Relaxed point defects in Mg3Ga3N5 (R3m)

Each is one defect in a periodic cell, named by the atoms that it adds and removes. Nearby atoms may have rearranged, and its site needn't be the most stable one. Unless it was free, the lattice is the bulk crystal's, which may come from another functional.

One Ga vacancy (Ga26Mg27N45, charge -3), loosely relaxed in r2SCAN:
98
Lattice="-4.973 -8.6135 0 4.973 -8.6135 0 1.6577 -4.7853 13.6244" pbc="T T T"
N 0.002 -11.483 0.045
Mg 0.007 -13.426 1.012
Mg -1.68 -10.506 1.013
Mg 1.674 -10.517 1.001
Mg -3.32 -7.658 0.977
Mg 3.326 -7.662 0.967
Mg -0.012 -7.638 0.979
Mg -1.649 -4.804 0.977
Mg 1.638 -4.796 0.966
Mg 0 -1.901 0.966
N -0.01 -13.405 3.05
N 1.653 -10.523 3.041
N -3.327 -7.657 3.021
N 3.314 -7.653 3.022
N -0.011 -7.645 3.028
N -1.658 -4.79 3.026
N 1.648 -4.784 3.017
N -0.003 -1.908 3.021
N -1.674 -10.522 3.051
Ga -1.666 -14.357 3.537
Ga -3.326 -11.481 3.538
Ga -0.011 -11.483 3.542
Ga 3.317 -11.485 3.538
Ga 1.652 -8.602 3.54
Ga -0.006 -5.738 3.546
Ga 0.022 -17.209 3.65
Ga 1.654 -14.393 3.648
Ga -1.699 -8.588 3.654
N 3.317 -11.483 5.549
N -0.133 -17.306 5.567
N -1.667 -14.35 5.558
N 1.667 -14.197 5.562
N -3.315 -11.496 5.559
N 0.009 -11.483 5.552
N -1.51 -8.688 5.566
N 1.663 -8.614 5.551
N 0.017 -5.732 5.562
Ga 0.01 -13.378 6.008
Ga 3.314 -13.374 6.018
Ga -1.631 -10.533 6.008
Ga 1.66 -10.527 6.048
Ga 4.951 -10.535 6.018
Ga 0.025 -7.669 6.02
Ga 3.301 -7.671 6.018
Ga 1.663 -4.783 6.055
Mg 0.153 -17.141 7.663
Mg 1.662 -14.534 7.654
Mg -1.808 -8.524 7.658
N 0.047 -13.428 8.026
N 3.268 -13.425 8.032
N -1.657 -10.474 8.027
N 1.656 -10.53 8.027
N 4.968 -10.475 8.033
N -0.045 -7.687 8.034
N 3.359 -7.689 8.033
N 1.657 -4.786 8.037
Mg -1.634 -14.371 8.095
Mg -3.315 -11.459 8.095
Mg -0.014 -11.495 8.089
Mg 3.329 -11.493 8.099
Mg 1.659 -8.601 8.096
Mg -0.02 -5.756 8.097
N 1.657 -16.271 8.368
Ga 0.082 -13.444 10.008
Ga 3.247 -13.441 10.015
Ga 1.66 -10.531 10.048
Ga -1.652 -10.442 10.01
Ga 4.974 -10.443 10.017
Ga -0.067 -7.702 10.016
Ga 3.395 -7.704 10.015
Ga 1.664 -4.787 10.056
Ga 1.665 -16.271 10.166
N 1.663 -20.079 10.491
N -1.633 -14.368 10.493
N 4.962 -14.367 10.493
N -0.002 -11.491 10.486
N 3.326 -11.49 10.49
N 1.663 -8.609 10.492
N -0.021 -17.245 10.698
N 3.351 -17.245 10.696
N 1.665 -14.323 10.694
Mg 1.663 -20.081 12.587
Mg -1.637 -14.363 12.587
Mg 4.964 -14.363 12.59
Mg -0.01 -11.492 12.581
Mg 3.33 -11.493 12.589
Mg 1.659 -8.6 12.589
Mg 0.006 -17.226 12.7
Mg 3.32 -17.23 12.695
Mg 1.659 -14.352 12.694
N 1.661 -4.785 13.542
N -0.008 -13.393 13.605
N 3.324 -13.395 13.612
N -1.657 -10.539 13.604
N 1.656 -10.529 13.557
N 4.977 -10.538 13.611
N 0.008 -7.651 13.612
N 3.309 -7.649 13.61

One Ga vacancy (Ga26Mg27N45, charge -2, atomic moments summing to 0.7 μB), relaxed in r2SCAN:
98
Lattice="-4.973 -8.6135 0 4.973 -8.6135 0 1.6577 -4.7853 13.6244" pbc="T T T"
N 0.003 -11.483 0.031
Mg 0.007 -13.424 1.006
Mg -1.677 -10.506 1.006
Mg 1.674 -10.516 0.996
Mg -3.318 -7.658 0.976
Mg 3.327 -7.66 0.965
Mg -0.012 -7.639 0.978
Mg -1.647 -4.804 0.98
Mg 1.64 -4.794 0.963
Mg 0.002 -1.902 0.967
N -0.009 -13.406 3.05
N -1.673 -10.523 3.049
N 1.655 -10.525 3.041
N -3.329 -7.657 3.026
N 3.314 -7.655 3.026
N -0.013 -7.648 3.032
N -1.662 -4.792 3.035
N 1.647 -4.786 3.016
N -0.003 -1.909 3.029
Ga -1.668 -14.357 3.528
Ga -3.323 -11.485 3.53
Ga -0.008 -11.483 3.533
Ga 3.315 -11.486 3.533
Ga 1.65 -8.606 3.533
Ga -0.006 -5.742 3.539
Ga 0.019 -17.21 3.629
Ga 1.649 -14.391 3.638
Ga -1.699 -8.592 3.647
N 0.015 -11.481 5.547
N -0.132 -17.304 5.567
N -1.671 -14.347 5.554
N 1.66 -14.2 5.566
N -3.309 -11.501 5.556
N 3.324 -11.483 5.557
N -1.518 -8.689 5.567
N 1.665 -8.615 5.551
N 0.017 -5.735 5.562
Ga -0.008 -13.369 5.998
Ga 3.324 -13.383 6.013
Ga -1.627 -10.543 5.997
Ga 1.662 -10.526 6.048
Ga 4.971 -10.549 6.015
Ga 0.024 -7.668 6.011
Ga 3.288 -7.654 6.012
Ga 1.659 -4.785 6.054
Mg -1.792 -8.554 7.646
Mg 0.126 -17.14 7.66
Mg 1.628 -14.506 7.651
N 0.031 -13.423 8.026
N 3.256 -13.442 8.038
N -1.659 -10.481 8.029
N 1.663 -10.529 8.026
N 4.981 -10.467 8.035
N -0.058 -7.689 8.038
N 3.358 -7.679 8.032
N 1.644 -4.788 8.038
Mg -1.648 -14.361 8.102
Mg -3.308 -11.468 8.102
Mg -0.009 -11.49 8.091
Mg 3.333 -11.497 8.101
Mg 1.655 -8.6 8.099
Mg -0.022 -5.761 8.102
N 1.664 -16.27 8.383
Ga 0.069 -13.433 10.015
Ga 3.257 -13.435 10.035
Ga -1.648 -10.451 10.019
Ga 1.662 -10.53 10.049
Ga 4.983 -10.455 10.032
Ga -0.057 -7.699 10.031
Ga 3.383 -7.692 10.024
Ga 1.66 -4.787 10.064
Ga 1.683 -16.265 10.221
N 1.666 -20.08 10.494
N -1.636 -14.364 10.493
N 4.961 -14.367 10.496
N 0.003 -11.488 10.489
N 3.331 -11.486 10.486
N 1.668 -8.609 10.491
N -0.005 -17.233 10.664
N 3.35 -17.242 10.688
N 1.664 -14.327 10.677
Mg 1.666 -20.084 12.596
Mg -1.639 -14.361 12.594
Mg 4.968 -14.363 12.598
Mg -0.007 -11.49 12.589
Mg 3.329 -11.493 12.594
Mg 1.658 -8.601 12.595
Mg 0.008 -17.223 12.692
Mg 3.327 -17.233 12.698
Mg 1.66 -14.348 12.694
N 1.662 -4.785 13.546
N -0.007 -13.393 13.6
N 3.324 -13.394 13.607
N -1.655 -10.538 13.605
N 1.659 -10.529 13.558
N 4.976 -10.534 13.601
N 0.01 -7.653 13.613
N 3.312 -7.651 13.602

One interstitial N atom (Ga27Mg27N46, charge +1, atomic moments summing to 1.3 μB), loosely relaxed in r2SCAN:
100
Lattice="-4.973 -8.6135 0 4.973 -8.6135 0 1.6577 -4.7853 13.6244" pbc="T T T"
N -0.044 -11.498 0.568
Mg -3.318 -7.655 0.941
Mg 3.318 -7.658 0.947
Mg -0.004 -1.908 0.946
Mg 0.002 -13.597 1.047
Mg 1.808 -10.438 1.032
Mg 0.001 -7.644 0.984
Mg -1.648 -4.786 0.983
Mg 1.656 -4.783 0.983
Mg -1.835 -10.42 1.05
N -3.317 -7.65 3
N -0.005 -7.651 3.034
N 3.31 -7.651 3.011
N -1.66 -4.78 3.034
N 1.655 -4.779 3.035
N -0.005 -1.911 3.01
N -0.003 -13.411 3.069
N -1.676 -10.515 3.073
N 1.664 -10.516 3.06
Ga 0.002 -17.22 3.523
Ga -0.004 -11.482 3.531
Ga 3.322 -11.483 3.549
Ga 1.655 -8.597 3.55
Ga -0.002 -5.736 3.538
Ga -1.67 -14.358 3.555
Ga 1.666 -14.361 3.551
Ga -3.331 -11.482 3.556
Ga -1.666 -8.595 3.553
N 0.011 -17.222 5.538
N -1.652 -14.358 5.565
N 1.673 -14.359 5.557
N -3.316 -11.481 5.567
N 0.009 -11.481 5.559
N 3.328 -11.481 5.564
N -1.654 -8.601 5.559
N 1.667 -8.606 5.564
N 0.008 -5.739 5.554
Ga 0.015 -13.403 6.022
Ga 3.323 -13.401 6.036
Ga -1.654 -10.516 6.019
Ga 1.666 -10.524 6.019
Ga 4.978 -10.511 6.04
Ga 0.001 -7.65 6.035
Ga 3.334 -7.661 6.037
Ga 1.662 -4.785 6.034
Ga 1.661 -16.268 6.054
N 1.659 -16.269 8.026
Mg -1.656 -14.355 8.028
N -0.001 -13.397 8.01
N 3.319 -13.394 8.017
Mg -3.315 -11.483 8.026
Mg 0.004 -11.483 8.002
Mg 3.315 -11.481 8.023
N -1.657 -10.53 8.009
N 1.657 -10.527 8.025
N 4.971 -10.526 8.021
Mg 1.662 -8.616 8.021
N 0.006 -7.654 8.016
N 3.316 -7.657 8.019
Mg 0.004 -5.74 8.045
N 1.658 -4.784 8.02
Mg 0.005 -17.225 8.108
Mg 1.662 -14.353 8.086
Mg -1.652 -8.613 8.083
Ga 1.67 -16.266 10.046
Ga -0.008 -13.382 10.003
Ga 3.335 -13.383 10.01
Ga -1.648 -10.545 10
Ga 1.66 -10.526 10.026
Ga 4.976 -10.542 10.017
Ga 0.025 -7.648 10.008
Ga 3.305 -7.647 10.016
Ga 1.666 -4.78 10.017
N 3.343 -17.236 10.445
N 1.664 -14.332 10.448
N 1.665 -20.096 10.487
N -0.006 -17.231 10.461
N -1.651 -14.35 10.485
N 4.982 -14.351 10.485
N 0.005 -11.482 10.514
N 3.321 -11.48 10.514
N 1.665 -8.611 10.514
Mg -0.144 -17.31 12.513
Mg 3.503 -17.331 12.49
Mg 1.662 -14.149 12.494
Mg 1.664 -20.105 12.559
Mg -1.661 -14.347 12.558
Mg 4.983 -14.35 12.559
Mg 0.009 -11.481 12.6
Mg 3.318 -11.476 12.601
Mg 1.668 -8.614 12.601
N 1.709 -16.251 12.882
N 0.01 -19.133 13.562
N -1.647 -16.261 13.561
N 0.004 -13.402 13.561
N 3.314 -13.402 13.563
N -1.658 -10.52 13.562
N 1.662 -10.524 13.574
N -0.004 -7.654 13.562
N 1.658 -4.784 13.552

One interstitial N atom (Ga27Mg27N46, charge +3), loosely relaxed in r2SCAN:
100
Lattice="-4.973 -8.6135 0 4.973 -8.6135 0 1.6577 -4.7853 13.6244" pbc="T T T"
N -1.694 -8.597 0.048
N -3.309 -5.747 0.014
Mg -0.027 -13.394 0.886
Mg 1.679 -10.56 0.857
Mg -0.023 -7.59 0.943
Mg 3.331 -7.636 0.903
Mg -1.727 -10.561 0.995
Mg -3.333 -7.659 1.034
Mg -1.618 -4.779 1.002
Mg 1.666 -4.768 1.007
Mg 0.022 -1.949 0.995
N -0.058 -13.363 2.916
N 1.649 -10.536 2.94
N -1.653 -10.566 3.032
N 0.055 -7.691 2.965
N 3.302 -7.658 2.977
N 1.67 -4.785 3.038
N 0.009 -1.934 3.024
N -1.632 -4.787 3.061
N -3.302 -7.682 3.155
Ga 1.59 -14.267 3.365
Ga -0.072 -17.276 3.48
Ga -1.655 -14.352 3.532
Ga 0.008 -11.501 3.535
Ga 3.315 -11.455 3.483
Ga -1.546 -8.678 3.467
Ga 1.684 -8.643 3.535
Ga 0.059 -5.788 3.483
Ga -3.321 -11.503 3.565
Ga 1.702 -16.233 5.346
N 1.596 -14.302 5.323
N 0.038 -17.228 5.541
N 3.339 -11.5 5.516
N -1.596 -8.633 5.523
N 0.036 -5.795 5.475
N -1.648 -14.363 5.578
Ga 3.317 -13.444 5.619
N -3.325 -11.493 5.586
N 0.018 -11.509 5.571
N 1.72 -8.66 5.566
Ga -1.654 -10.539 5.986
Ga 4.95 -10.513 6.046
Ga 0.069 -7.668 6.043
Ga 1.625 -4.812 6.018
Ga 0.037 -13.439 6.094
Ga 1.699 -10.587 6.056
Ga 3.372 -7.668 6.051
N 2.857 -15.127 7.385
N 3.114 -13.797 7.692
Mg -1.619 -8.575 7.949
N 1.88 -15.818 7.971
Mg -1.735 -14.364 8.021
Mg -3.342 -11.48 7.976
Mg -0.042 -11.432 8.018
N 1.734 -10.678 8.05
N -1.715 -10.47 8.025
N 4.927 -10.491 8.037
N 3.45 -7.671 8.045
N 1.554 -4.784 8.041
Mg 0.252 -17.117 8.069
N -0.108 -13.35 8.111
Mg 1.808 -8.72 8.056
N 0.129 -7.741 8.058
Mg 3.377 -11.741 8.151
Mg -0.038 -5.813 8.236
Mg 1.525 -14.067 8.734
Ga 1.661 -10.57 10.043
Ga -1.711 -10.486 10.02
Ga 4.981 -10.513 10.023
Ga 3.349 -7.649 10.028
Ga 0.052 -7.729 10.054
Ga 1.613 -4.747 10.053
Ga -0.24 -13.279 10.19
N 1.644 -20.081 10.527
N 0.049 -17.202 10.49
N 3.323 -17.202 10.525
N 4.94 -14.385 10.492
N 3.332 -11.533 10.48
N 1.717 -8.656 10.519
N -1.756 -14.362 10.582
N -0.053 -11.408 10.572
N 1.556 -14.271 10.704
Ga 1.683 -16.235 10.77
Ga 3.327 -13.406 11.002
Mg 1.68 -20.105 12.609
Mg -0.094 -17.264 12.605
Mg 3.438 -17.314 12.62
Mg 5.158 -14.453 12.607
Mg 3.316 -11.314 12.603
Mg 1.684 -8.629 12.613
Mg -1.679 -14.355 12.665
Mg 1.487 -14.309 12.723
Mg -0.029 -11.457 12.657
N 3.335 -13.398 13.197
N 1.661 -16.286 13.336
N -3.304 -13.404 13.62
N 1.664 -10.516 13.594
N 4.964 -10.517 13.561
N 0.036 -7.679 13.58
N 3.312 -7.664 13.592

One interstitial N atom (Ga27Mg27N46, charge -1), loosely relaxed in r2SCAN:
100
Lattice="-4.973 -8.6135 0 4.973 -8.6135 0 1.6577 -4.7853 13.6244" pbc="T T T"
N 1.702 -8.516 0.494
Mg -0.003 -13.402 0.948
Mg -3.314 -7.674 0.945
Mg -1.666 -4.795 0.932
Mg -1.672 -10.557 0.989
Mg 1.64 -10.519 0.963
Mg -0.071 -7.656 1.011
Mg 3.42 -7.619 1.039
Mg 1.654 -4.822 0.96
Mg -0.008 -1.934 0.966
N -0.016 -13.413 3.011
N 1.64 -10.559 3.031
N -3.326 -7.684 3.008
N -1.667 -4.804 2.982
N 1.652 -4.802 3.017
N -0.004 -1.929 3.018
N -1.669 -10.547 3.053
N -0.032 -7.674 3.064
N 3.327 -7.661 3.097
Ga 1.652 -14.374 3.503
Ga -3.331 -11.508 3.537
Ga -0.001 -11.506 3.542
Ga 3.302 -11.507 3.51
Ga 1.643 -8.637 3.508
Ga -0.016 -5.757 3.522
Ga 0.006 -17.254 3.557
Ga -1.664 -14.355 3.556
Ga -1.674 -8.628 3.557
N 1.657 -14.376 5.488
N 3.322 -11.5 5.493
N 0.007 -5.755 5.502
N 0.013 -17.253 5.58
N -1.656 -14.362 5.583
N -3.32 -11.505 5.566
N 0.01 -11.509 5.573
N -1.661 -8.625 5.581
N 1.654 -8.637 5.561
Ga 0.041 -13.434 6.046
Ga 3.317 -13.414 6.048
Ga -1.656 -10.551 6.032
Ga 1.696 -10.564 6.042
Ga 3.313 -7.681 6
Ga 0.005 -7.636 6.039
Ga 1.622 -4.814 6.049
Ga 1.659 -16.247 6.05
Ga 4.943 -10.571 6.052
N 3.311 -13.419 7.922
Mg -0.003 -17.249 8.008
N 1.65 -16.277 8.024
Mg -1.659 -14.374 7.979
N 0.007 -13.427 8.022
Mg -3.323 -11.505 8.047
Mg 0.01 -11.504 8.029
N 1.675 -10.552 8.029
N 4.954 -10.554 8.032
N -1.659 -10.546 8.034
Mg -1.656 -8.623 8.016
Mg 1.655 -8.634 8.021
N 0.002 -7.66 8.024
N 3.312 -7.675 8.023
N 1.645 -4.812 8.027
Mg 1.707 -14.347 8.244
Mg -0.052 -5.73 8.245
Mg 3.316 -11.566 8.256
Ga 1.655 -16.316 10.026
Ga -0.027 -13.407 10.022
Ga -1.652 -10.54 10.039
Ga 1.651 -10.527 10.049
Ga 4.989 -10.523 10.047
Ga 0.012 -7.695 10.036
Ga 3.318 -7.668 10.022
Ga 1.693 -4.8 10.032
N 1.604 -14.405 10.429
N 0.061 -5.787 10.447
N 1.667 -20.111 10.502
N 0.002 -17.237 10.516
N 3.321 -17.244 10.51
N -1.65 -14.375 10.523
N 0 -11.498 10.504
N 3.323 -11.439 10.482
N 1.664 -8.626 10.514
Ga 3.316 -13.416 10.585
Mg 1.486 -14.471 12.525
Mg 1.662 -20.108 12.592
Mg -0.011 -17.257 12.611
Mg 3.313 -17.208 12.603
Mg -1.663 -14.377 12.613
Mg 5.071 -14.428 12.569
N 3.249 -13.573 12.577
Mg 0.009 -11.507 12.594
Mg 3.319 -11.508 12.639
Mg 1.665 -8.64 12.607
N 0.016 -19.153 13.564
N 1.631 -16.293 13.58
N -3.299 -13.409 13.564
N -0.021 -13.424 13.574
N -1.659 -10.537 13.558
N 1.644 -10.545 13.562
N 0.01 -7.676 13.575
N 3.311 -7.678 13.575

One interstitial N atom (Ga27Mg27N46, charge -3), loosely relaxed in r2SCAN:
100
Lattice="-4.973 -8.6135 0 4.973 -8.6135 0 1.6577 -4.7853 13.6244" pbc="T T T"
Mg 1.371 -4.947 0.81
Mg -0.077 -13.417 0.951
Mg -1.713 -10.582 0.951
Mg 1.624 -10.544 0.956
Mg 3.302 -7.652 0.978
Mg -3.252 -7.618 0.987
Mg -0.004 -1.925 0.977
Mg -0.005 -7.86 1.187
Mg -1.839 -4.684 1.184
N -0.343 -5.938 1.257
N -0.057 -13.414 3.016
N -1.705 -10.564 3.015
N 1.627 -10.542 3.002
N 3.288 -7.67 3.034
N 1.656 -4.781 3.024
N -0.027 -1.921 3.033
N -3.349 -7.672 3.059
Ga -0.106 -5.799 3.151
N 3.146 -13.328 3.327
N -0.029 -7.833 3.325
Ga -0.031 -17.238 3.54
Ga -1.716 -14.349 3.524
Ga -3.343 -11.532 3.525
Ga -0.031 -11.497 3.525
Ga 1.555 -14.37 3.595
Ga 3.271 -11.433 3.594
Ga -1.725 -8.69 3.596
Ga 1.673 -8.673 3.595
N 0.006 -11.484 5.513
N -0.016 -17.236 5.561
N -1.66 -14.354 5.572
N 1.586 -14.385 5.617
N -3.314 -11.488 5.573
N 3.326 -11.436 5.569
N -1.716 -8.665 5.619
N 1.705 -8.634 5.571
N -0.001 -5.747 5.58
Ga 3.301 -13.383 5.87
Ga 0.009 -7.681 5.877
Ga 1.635 -4.799 5.972
Ga 1.617 -16.296 6.072
Ga -0.034 -13.351 6.091
Ga -1.63 -10.584 6.091
Ga 1.663 -10.529 6.123
Ga 4.968 -10.53 6.082
Ga 3.309 -7.661 6.081
Mg -0.032 -5.76 7.798
Mg 1.635 -14.352 7.987
N 3.294 -13.413 7.972
N 1.686 -10.511 8.004
N 4.997 -10.535 8.036
Mg -1.665 -8.637 7.989
N -0.024 -7.666 7.974
N 3.318 -7.63 8.035
N 1.619 -4.805 8.047
Mg -0.024 -17.239 8.142
N 1.638 -16.281 8.064
Mg -1.669 -14.326 8.079
N -0.015 -13.36 8.061
Mg -3.295 -11.507 8.079
N -1.629 -10.561 8.062
Mg 3.303 -11.49 8.2
Mg 1.647 -8.623 8.199
Mg 0.083 -11.44 8.339
Ga 3.344 -13.466 9.961
Ga -0.042 -7.598 9.962
Ga 1.611 -4.811 10.041
Ga 1.66 -16.271 10.063
Ga 0.005 -13.387 10.107
Ga 5.015 -10.553 10.054
Ga -1.64 -10.531 10.107
Ga 3.314 -7.607 10.053
N 3.443 -11.593 10.368
N 1.629 -8.448 10.368
N 1.682 -20.112 10.528
N -0.011 -17.233 10.507
N 3.312 -17.219 10.53
N 1.664 -14.366 10.531
N -1.659 -14.329 10.528
N -0.015 -11.498 10.53
N 4.957 -14.365 10.58
Ga 1.747 -10.478 10.559
N 1.949 -10.36 12.41
Mg 3.44 -11.621 12.486
Mg 1.6 -8.44 12.483
Mg 1.693 -20.113 12.628
Mg -0.117 -17.295 12.614
Mg 3.308 -17.25 12.623
Mg 1.633 -14.351 12.623
Mg 4.956 -14.365 12.65
Mg -1.653 -14.319 12.627
Mg 0.248 -11.342 12.873
N 3.286 -19.112 13.613
N 1.615 -16.294 13.573
N 4.934 -16.258 13.616
N 0.01 -13.437 13.615
N 3.305 -13.437 13.617
N 4.972 -10.587 13.563
N 3.262 -7.628 13.562
N 1.657 -4.786 13.597

One interstitial N atom (Ga27Mg27N46, charge +2, atomic moments summing to 0.7 μB), loosely relaxed in r2SCAN:
100
Lattice="-4.973 -8.6135 0 4.973 -8.6135 0 1.6577 -4.7853 13.6244" pbc="T T T"
N -0.337 -11.651 0.419
Mg -3.316 -7.656 0.947
Mg 3.322 -7.658 0.948
Mg 0 -1.899 0.95
Mg 1.918 -10.372 1.03
Mg -0.005 -7.637 1.007
Mg -1.644 -4.801 1.008
Mg 1.628 -4.805 1.016
Mg -0.013 -13.7 1.07
Mg -1.931 -10.373 1.078
N 1.642 -10.531 3.014
N -3.324 -7.653 3.005
N -0.005 -7.651 3.044
N 3.305 -7.657 3.005
N -1.661 -4.784 3.045
N -0.011 -1.913 3.006
N -0.006 -13.413 3.061
N -1.684 -10.512 3.069
N 1.648 -4.785 3.051
Ga -0.007 -17.223 3.526
Ga -0.02 -11.486 3.534
Ga 3.314 -11.489 3.548
Ga 1.649 -8.602 3.549
Ga -1.677 -14.365 3.563
Ga 1.667 -14.362 3.564
Ga -3.34 -11.49 3.566
Ga -1.665 -8.589 3.563
Ga -0.007 -5.74 3.561
N 0.012 -17.218 5.546
N -1.652 -14.358 5.561
N 1.668 -14.355 5.561
N -3.318 -11.476 5.564
N 0.008 -11.479 5.551
N 3.321 -11.474 5.552
N -1.655 -8.601 5.561
N 1.666 -8.611 5.553
N 0.004 -5.737 5.565
Ga 1.665 -16.262 6.049
Ga 0.011 -13.398 6.027
Ga 3.32 -13.39 6.037
Ga -1.653 -10.518 6.027
Ga 1.665 -10.522 6.032
Ga 4.973 -10.512 6.035
Ga 0.007 -7.654 6.034
Ga 3.327 -7.66 6.031
Ga 1.663 -4.781 6.032
Mg 0.013 -17.218 8.049
N 1.667 -16.263 8.034
Mg -1.654 -14.356 8.024
N 0.001 -13.395 8.011
N 3.322 -13.385 8.015
Mg -3.316 -11.481 8.022
Mg 0.004 -11.482 8.01
Mg 3.316 -11.471 8.042
N -1.656 -10.529 8.01
N 1.656 -10.525 8.025
N 4.973 -10.517 8.023
Mg 1.669 -8.616 8.038
N 0.013 -7.655 8.014
N 3.323 -7.658 8.022
Mg 0.004 -5.739 8.023
N 1.661 -4.782 8.01
Mg 1.665 -14.346 8.059
Mg -1.646 -8.612 8.058
Ga 1.682 -16.26 10.03
Ga -0.006 -13.384 9.994
Ga 3.343 -13.382 9.997
Ga -1.648 -10.546 9.992
Ga 1.661 -10.529 10.027
Ga 4.988 -10.532 10.01
Ga 0.032 -7.644 9.995
Ga 3.322 -7.646 10.009
Ga 1.669 -4.781 9.995
N 1.668 -20.098 10.479
N 0.019 -17.218 10.513
N 3.348 -17.236 10.458
N -1.649 -14.35 10.477
N 4.987 -14.35 10.475
N 1.669 -14.332 10.463
N 0.008 -11.483 10.519
N 3.328 -11.476 10.513
N 1.674 -8.612 10.513
Mg 1.668 -20.115 12.539
Mg -0.25 -17.377 12.517
Mg 3.59 -17.379 12.467
Mg -1.667 -14.338 12.536
Mg 5.007 -14.334 12.531
Mg 1.673 -14.056 12.475
Mg 0.004 -11.485 12.601
Mg 3.315 -11.479 12.596
Mg 1.664 -8.625 12.595
N 1.987 -16.106 13.089
N 1.663 -4.783 13.548
N 0.004 -13.406 13.563
N 3.325 -13.39 13.565
N -1.661 -10.521 13.568
N 1.656 -10.528 13.578
N 4.974 -10.537 13.562
N 0.01 -7.653 13.563
N 3.309 -7.651 13.564

One interstitial N atom (Ga27Mg27N46, charge -2, atomic moments summing to 0.8 μB), loosely relaxed in r2SCAN:
100
Lattice="-4.973 -8.6135 0 4.973 -8.6135 0 1.6577 -4.7853 13.6244" pbc="T T T"
Mg -0.013 -13.409 0.965
Mg -1.676 -10.531 0.964
Mg 1.642 -10.535 0.954
Mg -3.32 -7.657 0.999
Mg 3.281 -7.652 0.986
Mg -1.721 -4.768 1.046
Mg -0.016 -1.94 0.986
Mg -0.019 -7.722 1.05
Mg 1.711 -4.75 1.07
N 0.005 -5.742 1.152
N -0.02 -13.416 3.03
N -1.686 -10.529 3.028
N 1.634 -10.538 3.003
N 3.294 -7.661 3.046
N -0.02 -1.919 3.045
N 3.207 -13.367 3.142
N -0.03 -7.761 3.143
N -3.343 -7.669 3.067
N 1.718 -4.743 3.182
Ga -0.025 -5.754 3.26
Ga -0.02 -11.492 3.522
Ga -0.031 -17.237 3.552
Ga -1.651 -14.365 3.58
Ga 1.618 -14.361 3.578
Ga -3.325 -11.463 3.578
Ga 3.276 -11.478 3.554
Ga -1.686 -8.64 3.58
Ga 1.64 -8.647 3.555
N -0.01 -11.495 5.511
N 3.304 -11.474 5.538
N 1.665 -8.633 5.54
N -0.017 -5.754 5.545
N -0.02 -17.241 5.58
N -1.646 -14.376 5.609
N 1.63 -14.371 5.604
N -3.327 -11.466 5.609
N -1.68 -8.637 5.606
Ga 1.628 -4.804 5.945
Ga 3.317 -13.384 5.995
Ga 0.017 -7.665 5.994
Ga 1.634 -16.289 6.054
Ga -0.004 -13.367 6.074
Ga -1.628 -10.555 6.075
Ga 1.644 -10.539 6.095
Ga 4.925 -10.542 6.072
Ga 3.283 -7.693 6.071
Mg -1.679 -14.36 7.981
Mg 1.648 -14.355 8.025
N -0.02 -13.399 8.041
N 3.304 -13.398 8.018
Mg -3.331 -11.499 7.981
N -1.667 -10.547 8.043
N 1.635 -10.539 7.979
N 4.95 -10.541 8.043
Mg -1.66 -8.625 8.025
N -0.006 -7.665 8.017
N 3.293 -7.666 8.04
Mg -0.015 -5.75 7.965
N 1.638 -4.794 8.032
Mg -0.021 -17.238 8.087
N 1.641 -16.281 8.053
Mg 3.258 -11.474 8.245
Mg 1.64 -8.667 8.242
Mg 0.026 -11.472 8.285
Ga -0.031 -13.441 10.048
Ga 3.325 -13.435 10.034
Ga -1.708 -10.538 10.05
Ga -0.027 -7.631 10.034
Ga 3.312 -7.632 10.048
Ga 1.64 -4.795 10.026
Ga 1.652 -16.276 10.056
Ga 4.991 -10.544 10.051
N -0.097 -11.544 10.447
N 3.383 -11.541 10.441
N 1.645 -8.526 10.438
N 1.643 -20.112 10.545
N -0.009 -17.232 10.518
N 3.303 -17.234 10.52
N -1.677 -14.361 10.543
N 1.647 -14.366 10.52
N 4.964 -14.361 10.542
Ga 1.646 -10.535 10.559
N 1.63 -10.538 12.489
Mg 1.646 -20.115 12.634
Mg -0.03 -17.244 12.615
Mg 3.329 -17.248 12.614
Mg -1.677 -14.357 12.633
Mg 4.964 -14.359 12.629
Mg 1.646 -14.336 12.613
Mg -0.078 -11.531 12.579
Mg 3.351 -11.52 12.59
Mg 1.645 -8.56 12.584
N 3.288 -19.152 13.594
N 1.644 -16.277 13.573
N 4.954 -16.265 13.591
N -0.023 -13.416 13.595
N 3.307 -13.417 13.593
N 6.615 -13.407 13.606
N 4.973 -10.533 13.595
N 3.308 -7.651 13.593
